Relaxed structures from a DFT study of F on O's site in amorphous In-Zn oxide (In:Zn = 2:1)

They can include metastable forms and reference structures, such as a clean host or a free molecule. Learned potentials proposed many of the starting structures, and made any amorphous part.

A periodic cell (FIn48O95Zn24, charge +1), relaxed in r2SCAN:
168
Lattice="13.0828 0 0 0 13.0828 0 0 0 13.0828" pbc="T T T"
In 8.307 7.714 0.028
Zn 9.683 3.725 0.173
O 4.954 11.428 0.26
O 10.515 1.923 0.449
O 6.036 7.996 0.442
O 0.331 2.984 0.614
O 0.055 7.866 0.578
O 5.445 1.189 0.661
O 3.175 8.903 0.816
O 3.044 3.255 0.879
O 11.019 5.008 0.924
O 8.103 12.974 0.88
O 8.12 9.689 0.967
O 0.4 11.073 0.998
O 2.316 0.16 1.078
O 8.109 3.001 1.2
O 10.319 7.859 1.165
In 6.085 10.008 1.153
O 10.688 10.793 1.157
O 5.363 5.341 1.294
Zn 4.218 12.911 1.441
Zn 1.76 1.924 1.592
O 7.999 6.334 1.668
O 1.186 5.386 1.919
In 3.339 5.125 2.027
In 7.014 1.207 2.067
In 12.655 4.082 2.243
In 7.05 4.417 2.203
Zn 10.144 1.633 2.331
Zn 1.784 11.803 2.277
Zn 0.283 7.147 2.371
In 5.839 7.201 2.407
In 10.039 6.202 2.469
In 9.697 9.459 2.463
In 12.02 11.558 2.456
O 3.37 10.871 2.721
In 2.946 8.826 2.973
O 11.177 3.053 3.141
O 3.864 6.973 3.104
O 5.118 0.011 3.241
O 5.972 9.313 3.153
O 11.143 0.145 3.314
O 0.961 2.236 3.39
O 12.034 6.021 3.425
O 6.27 2.732 3.483
O 0.984 8.492 3.542
O 8.622 1.156 3.629
O 3.63 3.909 3.726
O 8.631 10.883 3.66
O 9.06 4.858 3.849
O 0.528 11.96 3.79
O 6.351 5.732 3.863
O 11.356 9.941 3.879
O 9.183 7.926 3.977
In 4.637 11.241 4.255
In 12.876 0.839 4.442
Zn 4.703 1.521 4.388
Zn 0.189 9.969 4.464
In 9.537 12.497 4.549
Zn 2.166 3.09 4.677
In 7.401 9.694 4.8
In 10.424 3.668 4.934
In 8.027 6.377 4.859
In 4.944 4.715 5.028
In 7.519 2.208 5.132
O 3.576 9.384 5.09
In 12.962 6.135 5.298
Zn 10.488 8.854 5.292
O 11.559 1.99 5.67
O 6.041 10.998 5.72
F 3.174 12.008 5.68
O 3.437 2.036 5.847
O 1.151 4.325 5.776
O 6.7 7.909 5.767
O 5.974 1.131 5.952
In 4.627 7.914 6.147
O 6.39 3.86 6.254
O 11.587 4.782 6.277
O 11.561 7.641 6.324
O 0.476 10.293 6.346
O 10.914 12.228 6.291
O 8.428 12.931 6.341
O 0.656 0.646 6.41
O 9.063 2.837 6.381
O 4.063 5.962 6.398
O 8.931 9.561 6.398
O 1.246 7.079 6.49
O 8.654 6.053 6.772
In 2.498 10.08 6.864
In 12.871 3.094 6.955
Zn 12.738 12.025 6.994
In 2.614 0.46 7.075
In 6.391 12.52 7.107
In 10.196 1.086 7.19
Zn -0.001 8.454 7.228
In 2.243 5.462 7.437
In 5.21 2.433 7.54
In 8.053 8.004 7.568
In 9.342 11.288 7.646
In 10.792 6.128 7.747
In 7.977 4.242 7.768
O 3.78 8.784 7.797
O 4.606 0.355 8.097
O 2.469 11.597 8.335
O 11.64 2.058 8.417
O 3.916 3.812 8.474
O 1.012 3.894 8.476
O 7.014 2.561 8.65
O 7.339 11.482 8.658
O 9.893 4.465 8.778
O 6.465 8.384 8.779
O 0.914 8.997 8.8
O 12.502 6.195 8.948
O 9.486 7.293 8.923
O 9.739 13.011 8.902
O 12.687 12.213 8.97
O 1.999 1.071 9.108
O 10.319 10.147 9.069
Zn 2.416 2.892 9.381
O 2.608 6.326 9.385
In 13.03 1.117 9.74
O 7.321 5.204 9.653
In 3.748 8.186 9.763
In 1.036 10.789 9.8
Zn 10.581 3.063 9.923
In 3.551 12.771 9.88
Zn 12.94 4.596 9.957
Zn 6.819 6.998 10.164
In 0.655 7.394 10.184
In 6.695 10.036 10.163
Zn 8.256 12.887 10.196
In 4.119 4.953 10.279
Zn 9.175 5.456 10.38
In 11.066 11.632 10.375
In 10.033 8.521 10.459
O 4.649 9.941 10.582
In 7.179 3.145 10.671
O 12.294 2.982 10.801
O 4.985 6.78 10.847
O 7.811 8.42 11.142
O 4.579 0.762 11.234
O 2.732 3.548 11.171
O 12.011 8.105 11.228
O 2.191 8.586 11.227
O 7.502 1.214 11.346
O 9.21 3.583 11.32
O 2.374 11.654 11.277
O 12.801 10.907 11.391
O 5.463 3.883 11.54
O 7.285 11.52 11.503
O 0.286 5.657 11.627
O 9.87 12.763 11.612
O 0.016 0.587 11.713
O 9.693 6.609 11.809
O 10.212 10.008 11.854
Zn 6.126 13.016 12.227
In 3.481 10.198 12.315
In 4.271 2.434 12.468
Zn 8.986 1.149 12.624
Zn 12.172 2.002 12.571
Zn 0.93 12.285 12.592
In 1.587 4.423 12.742
In 11.662 6.552 12.669
Zn 4.89 6.519 12.795
In 12.102 9.649 12.898
In 8.968 11.329 12.92
O 2.998 6.029 13.033
Zn 1.939 7.671 13.022

A periodic cell (FIn48O95Zn24, charge +1), relaxed in HSE06:
168
Lattice="13.0828 0 0 0 13.0828 0 0 0 13.0828" pbc="T T T"
In 8.307 7.712 0.041
Zn 9.673 3.726 0.169
O 4.959 11.402 0.279
O 10.52 1.932 0.439
O 6.036 7.988 0.462
O 0.341 3.006 0.61
O 0.024 7.878 0.58
O 5.461 1.191 0.66
O 3.147 8.93 0.806
O 3.055 3.261 0.87
O 11.014 5.025 0.922
O 8.118 12.979 0.866
O 8.118 9.693 0.963
O 0.369 11.097 0.986
O 2.331 0.161 1.086
O 8.102 3.027 1.21
O 10.286 7.852 1.189
In 6.091 9.991 1.159
O 10.68 10.786 1.163
O 5.354 5.34 1.306
Zn 4.236 12.909 1.442
Zn 1.768 1.931 1.595
O 7.992 6.322 1.67
O 1.18 5.386 1.936
In 7.047 1.231 2.039
In 3.332 5.134 2.036
In 12.639 4.107 2.214
In 7.025 4.423 2.2
Zn 10.181 1.632 2.333
Zn 1.779 11.796 2.26
Zn 0.272 7.158 2.375
In 5.845 7.196 2.415
In 10.029 6.197 2.47
In 9.69 9.461 2.465
In 12.005 11.552 2.46
O 3.345 10.85 2.759
In 2.954 8.82 2.974
O 11.194 3.072 3.14
O 3.873 6.986 3.075
O 5.989 9.307 3.15
O 11.149 0.139 3.33
O 5.106 13.066 3.252
O 0.985 2.202 3.402
O 12.028 6.033 3.428
O 6.283 2.716 3.471
O 1.003 8.5 3.529
O 8.627 1.157 3.625
O 3.63 3.96 3.749
O 8.649 10.874 3.68
O 0.514 11.951 3.771
O 9.092 4.886 3.876
O 6.363 5.734 3.873
O 11.363 9.926 3.867
O 9.151 7.947 3.988
In 4.639 11.224 4.254
In 12.895 0.827 4.447
Zn 4.722 1.49 4.4
Zn 0.201 9.974 4.454
In 9.53 12.502 4.548
Zn 2.173 3.096 4.677
In 7.408 9.69 4.804
In 10.433 3.66 4.931
In 8.033 6.386 4.867
In 4.948 4.744 5.045
In 7.519 2.211 5.12
O 3.599 9.373 5.123
In 12.936 6.124 5.3
Zn 10.481 8.855 5.288
O 11.589 1.999 5.67
O 6.051 11.002 5.704
F 3.209 12.003 5.7
O 3.444 2.021 5.838
O 1.136 4.322 5.778
O 6.702 7.918 5.781
O 5.998 1.133 5.968
O 6.386 3.857 6.247
In 4.651 7.933 6.205
O 11.569 4.787 6.28
O 11.55 7.635 6.328
O 0.505 10.276 6.343
O 10.909 12.231 6.29
O 8.431 12.912 6.334
O 0.674 0.585 6.389
O 9.067 2.823 6.358
O 4.058 5.985 6.403
O 8.93 9.568 6.41
O 1.218 7.057 6.478
O 8.637 6.061 6.779
In 2.519 10.095 6.869
In 12.853 3.131 6.962
Zn 12.742 12.007 6.989
In 2.618 0.467 7.065
In 6.392 12.51 7.096
In 10.213 1.079 7.173
Zn 0.011 8.451 7.214
In 2.231 5.481 7.427
In 5.228 2.426 7.541
In 8.075 8.011 7.571
In 9.331 11.301 7.646
In 7.982 4.249 7.762
In 10.796 6.136 7.759
O 3.76 8.783 7.831
O 4.598 0.362 8.096
O 2.469 11.601 8.341
O 11.651 2.053 8.399
O 3.94 3.785 8.478
O 1.016 3.91 8.461
O 7.023 2.584 8.643
O 7.322 11.491 8.656
O 9.89 4.472 8.766
O 6.497 8.397 8.774
O 0.875 8.999 8.817
O 9.499 7.304 8.925
O 9.736 13.023 8.88
O 12.494 6.194 8.962
O 12.678 12.204 8.973
O 1.98 1.086 9.091
O 10.263 10.16 9.091
Zn 2.412 2.907 9.372
O 2.617 6.304 9.37
O 7.325 5.21 9.646
In 13.017 1.108 9.727
In 3.722 8.156 9.785
In 1.034 10.789 9.792
Zn 10.578 3.07 9.908
In 3.517 12.812 9.874
Zn 12.969 4.6 9.97
Zn 6.802 7.004 10.159
In 0.624 7.406 10.188
In 6.693 10.029 10.167
Zn 8.253 12.876 10.182
In 4.132 4.932 10.259
Zn 9.168 5.459 10.379
In 11.065 11.613 10.369
In 10.015 8.522 10.474
O 4.67 9.86 10.622
In 7.188 3.143 10.659
O 12.29 2.977 10.776
O 4.973 6.749 10.846
O 2.735 3.563 11.168
O 11.991 8.104 11.234
O 7.808 8.414 11.156
O 2.171 8.559 11.218
O 4.549 0.749 11.254
O 7.511 1.217 11.328
O 9.203 3.586 11.311
O 2.384 11.633 11.258
O 12.797 10.898 11.375
O 5.465 3.851 11.514
O 7.282 11.512 11.496
O 0.285 5.664 11.644
O 9.867 12.736 11.591
O 0.021 0.593 11.693
O 9.688 6.611 11.82
O 10.215 10.001 11.866
Zn 6.135 13.026 12.216
In 3.495 10.198 12.311
In 4.279 2.434 12.471
Zn 9.009 1.129 12.602
Zn 12.191 2.02 12.557
Zn 0.928 12.284 12.572
In 1.605 4.434 12.742
In 11.655 6.563 12.67
Zn 4.872 6.53 12.804
In 12.099 9.664 12.894
In 8.964 11.322 12.911
Zn 1.921 7.685 13.025
O 2.986 6.04 13.065

A periodic cell (FIn48O95Zn24, charge -1), relaxed in r2SCAN:
168
Lattice="13.0828 0 0 0 13.0828 0 0 0 13.0828" pbc="T T T"
In 8.307 7.697 0.026
Zn 9.703 3.704 0.179
O 4.962 11.419 0.291
O 10.537 1.907 0.407
O 6.041 7.967 0.412
O 0.361 2.924 0.617
O 0.07 7.874 0.58
O 5.438 1.137 0.651
O 3.052 3.259 0.882
O 11.035 4.998 0.912
O 3.153 9.013 0.857
O 2.314 0.118 0.952
O 8.105 9.676 0.969
O 0.39 11.093 0.976
O 8.243 12.983 0.95
O 10.314 7.834 1.146
O 8.148 2.944 1.223
In 6.053 9.978 1.205
O 10.685 10.758 1.159
O 5.376 5.297 1.285
O 8.015 6.28 1.642
Zn 4.239 12.867 1.58
Zn 1.854 1.889 1.705
O 1.174 5.376 1.845
In 3.331 5.153 2.007
In 6.982 1.076 2.119
In 7.067 4.364 2.207
Zn 1.806 11.8 2.239
Zn 10.071 1.631 2.287
In 12.677 4.013 2.264
Zn 0.338 7.139 2.375
In 5.864 7.145 2.382
In 12.017 11.555 2.443
In 10.06 6.168 2.477
In 9.681 9.427 2.463
O 3.42 10.988 2.873
O 3.857 7.013 3.036
In 3.043 8.921 3.047
O 11.048 3.105 3.072
O 6.025 9.152 3.126
O 5.411 12.999 3.223
O 11.133 0.15 3.284
F 3.018 1.12 3.359
O 0.777 2.427 3.397
O 12.08 6.003 3.424
O 6.256 2.735 3.463
O 1.04 8.526 3.501
O 8.619 1.153 3.668
O 3.577 4.022 3.736
O 8.629 10.854 3.672
O 0.533 11.97 3.761
O 9.033 4.853 3.869
O 6.349 5.71 3.867
O 9.28 7.836 3.931
O 11.356 9.938 3.866
Zn 4.721 1.543 4.281
In 12.874 0.851 4.4
Zn 0.192 9.95 4.447
In 9.536 12.49 4.537
Zn 2.189 3.053 4.659
In 4.195 11.689 4.676
In 8.018 6.403 4.845
In 7.239 9.822 4.781
In 10.411 3.652 4.924
In 4.917 4.736 5.046
In 7.493 2.227 5.125
O 3.474 9.415 5.207
In 12.967 6.118 5.314
Zn 10.451 8.863 5.266
O 11.565 1.992 5.646
O 1.18 4.352 5.777
O 6.718 7.953 5.751
O 5.885 10.996 5.784
O 5.971 1.125 5.926
O 3.498 2.179 5.939
O 6.383 3.875 6.246
In 4.669 7.985 6.185
O 0.713 0.647 6.335
O 11.588 4.758 6.273
O 11.49 7.613 6.313
O 0.379 10.256 6.342
O 10.926 12.252 6.271
O 8.421 12.873 6.343
O 9.052 2.822 6.387
O 4.065 6.026 6.397
O 8.905 9.595 6.353
O 1.202 7.113 6.539
In 2.772 0.222 6.698
O 8.625 6.049 6.77
In 12.923 3.068 6.919
In 2.331 9.834 7.008
Zn 12.77 12.053 6.959
In 6.395 12.521 7.117
In 10.205 1.09 7.172
Zn 12.93 8.427 7.278
In 2.264 5.479 7.443
In 5.135 2.433 7.487
In 8.079 8.035 7.536
In 9.355 11.292 7.639
In 10.761 6.085 7.741
In 7.941 4.233 7.766
O 3.783 8.693 7.882
O 4.636 0.335 8.077
O 2.465 11.517 8.287
O 11.663 2.059 8.383
O 1.007 3.913 8.466
O 3.905 3.867 8.479
O 6.946 2.567 8.637
O 7.362 11.486 8.692
O 9.87 4.437 8.778
O 6.497 8.39 8.765
O 0.9 8.996 8.768
O 9.491 7.305 8.902
O 12.684 12.207 8.937
O 9.743 13.031 8.891
O 1.988 1.057 8.987
O 12.466 6.213 8.956
O 10.34 10.15 9.059
Zn 2.421 2.858 9.311
O 2.568 6.319 9.429
In 13.065 1.115 9.688
O 7.328 5.186 9.666
In 3.762 8.141 9.845
In 1.033 10.803 9.793
In 3.496 12.823 9.779
Zn 10.586 3.038 9.915
Zn 12.946 4.595 9.947
Zn 6.84 6.991 10.134
In 0.663 7.379 10.198
In 6.71 10.026 10.178
Zn 8.244 12.868 10.193
In 4.076 4.916 10.317
Zn 9.175 5.415 10.4
In 11.082 11.649 10.376
In 10.046 8.513 10.454
O 4.687 9.867 10.645
In 7.147 3.115 10.663
O 12.302 2.97 10.78
O 5.016 6.721 10.838
O 7.829 8.406 11.132
O 4.541 0.746 11.194
O 2.688 3.496 11.155
O 12.021 8.1 11.229
O 2.176 8.597 11.243
O 2.388 11.672 11.226
O 7.477 1.188 11.348
O 9.196 3.548 11.315
O 12.803 10.884 11.368
O 7.262 11.511 11.537
O 13.026 0.522 11.647
O 5.436 3.842 11.557
O 0.281 5.64 11.625
O 9.835 12.744 11.589
O 9.706 6.598 11.791
O 10.214 10.004 11.847
Zn 6.055 12.987 12.201
In 3.486 10.255 12.317
In 4.239 2.377 12.48
Zn 8.972 1.147 12.623
Zn 12.206 1.982 12.552
Zn 1.004 12.36 12.598
In 11.672 6.554 12.684
In 1.576 4.4 12.755
Zn 4.932 6.463 12.785
In 12.119 9.656 12.895
In 8.962 11.317 12.928
O 3.013 6.042 12.998
Zn 1.98 7.709 13.067

A periodic cell (FIn48O95Zn24, charge -1), relaxed in HSE06:
168
Lattice="13.0828 0 0 0 13.0828 0 0 0 13.0828" pbc="T T T"
In 8.312 7.693 0.039
Zn 9.688 3.706 0.184
O 4.974 11.393 0.3
O 10.525 1.911 0.411
O 6.044 7.964 0.429
O 5.442 1.147 0.642
O 0.367 2.949 0.612
O 0.041 7.881 0.586
O 3.125 9.043 0.842
O 3.063 3.267 0.869
O 11.031 5.009 0.918
O 8.21 12.969 0.924
O 2.313 0.11 0.952
O 8.109 9.674 0.966
O 0.357 11.105 0.97
O 8.136 2.956 1.237
O 10.289 7.824 1.171
In 6.069 9.966 1.206
O 10.675 10.755 1.17
O 5.37 5.302 1.294
O 8.012 6.266 1.643
Zn 4.247 12.869 1.557
Zn 1.863 1.895 1.693
O 1.174 5.371 1.869
In 3.33 5.165 2.015
In 6.986 1.08 2.106
In 7.044 4.366 2.195
Zn 1.798 11.787 2.226
Zn 10.088 1.639 2.303
In 12.682 4.014 2.263
Zn 0.327 7.144 2.383
In 5.876 7.143 2.389
In 12 11.554 2.447
In 10.056 6.162 2.482
In 9.681 9.426 2.467
O 3.41 10.973 2.882
O 3.873 7.033 3.014
In 3.046 8.919 3.039
O 11.064 3.116 3.088
O 6.065 9.145 3.118
O 5.419 13 3.208
O 11.135 0.145 3.306
F 3.039 1.144 3.341
O 0.778 2.415 3.391
O 12.081 6.007 3.436
O 6.273 2.731 3.46
O 1.057 8.54 3.483
O 8.613 1.14 3.664
O 8.651 10.838 3.698
O 0.52 11.973 3.741
O 3.583 4.064 3.751
O 9.071 4.878 3.898
O 6.366 5.712 3.872
O 9.264 7.846 3.939
O 11.367 9.927 3.861
Zn 4.739 1.545 4.271
In 12.887 0.849 4.405
Zn 0.205 9.96 4.438
In 9.531 12.489 4.544
Zn 2.194 3.067 4.649
In 4.231 11.678 4.643
In 7.255 9.805 4.786
In 10.421 3.648 4.934
In 8.027 6.407 4.852
In 7.498 2.221 5.119
In 4.933 4.752 5.053
O 3.499 9.402 5.219
In 12.944 6.093 5.323
Zn 10.453 8.856 5.267
O 11.596 1.999 5.658
O 1.161 4.332 5.782
O 6.713 7.954 5.763
O 5.91 11.006 5.755
O 5.992 1.125 5.936
O 3.518 2.174 5.918
O 6.385 3.87 6.238
In 4.673 7.982 6.21
O 0.753 0.598 6.309
O 11.573 4.759 6.29
O 11.497 7.609 6.325
O 0.423 10.249 6.337
O 10.926 12.257 6.279
O 8.423 12.854 6.339
O 9.058 2.804 6.37
O 4.063 6.029 6.395
O 8.907 9.592 6.371
O 1.19 7.071 6.52
In 2.818 0.202 6.603
O 8.611 6.058 6.777
In 12.907 3.093 6.94
In 2.38 9.887 7.003
Zn 12.785 12.05 6.961
In 6.388 12.514 7.106
In 10.22 1.081 7.166
Zn 12.981 8.426 7.246
In 2.258 5.479 7.435
In 5.14 2.428 7.478
In 8.092 8.036 7.542
In 9.341 11.302 7.645
In 7.942 4.24 7.761
In 10.768 6.099 7.758
O 3.778 8.699 7.893
O 4.613 0.345 8.061
O 2.459 11.537 8.294
O 11.668 2.051 8.379
O 3.912 3.844 8.476
O 1.005 3.931 8.459
O 6.942 2.593 8.628
O 7.336 11.491 8.683
O 9.864 4.446 8.768
O 6.524 8.4 8.766
O 0.901 8.999 8.775
O 9.502 7.318 8.904
O 12.669 12.196 8.947
O 9.732 13.041 8.874
O 12.46 6.209 8.976
O 1.939 1.081 9.069
O 10.275 10.167 9.092
Zn 2.406 2.877 9.318
O 2.574 6.304 9.409
In 13.032 1.102 9.711
O 7.329 5.196 9.657
In 3.734 8.121 9.848
In 1.03 10.804 9.784
In 3.458 12.866 9.768
Zn 10.578 3.049 9.907
Zn 12.971 4.597 9.969
Zn 6.82 6.998 10.137
In 0.639 7.391 10.195
In 6.706 10.019 10.177
Zn 8.241 12.856 10.183
In 4.091 4.903 10.291
Zn 9.163 5.42 10.401
In 11.08 11.629 10.382
In 10.031 8.511 10.472
In 7.155 3.113 10.648
O 4.7 9.803 10.668
O 12.287 2.968 10.772
O 4.995 6.703 10.835
O 7.824 8.4 11.149
O 4.515 0.736 11.203
O 2.695 3.533 11.16
O 12.004 8.092 11.235
O 2.161 8.566 11.232
O 2.393 11.653 11.214
O 7.484 1.192 11.328
O 9.183 3.555 11.311
O 12.799 10.86 11.35
O 5.44 3.818 11.525
O 7.26 11.5 11.523
O 0.283 5.649 11.643
O 9.827 12.716 11.576
O 12.982 0.506 11.661
O 9.703 6.599 11.803
O 10.219 9.99 11.868
Zn 6.065 12.998 12.19
In 3.504 10.256 12.307
In 4.247 2.384 12.47
Zn 8.978 1.123 12.616
Zn 12.206 1.998 12.558
Zn 1.002 12.358 12.588
In 11.667 6.557 12.689
In 1.591 4.42 12.764
Zn 4.909 6.487 12.793
In 12.116 9.665 12.895
In 8.956 11.305 12.921
O 3.001 6.06 13.04
Zn 1.96 7.729 13.066
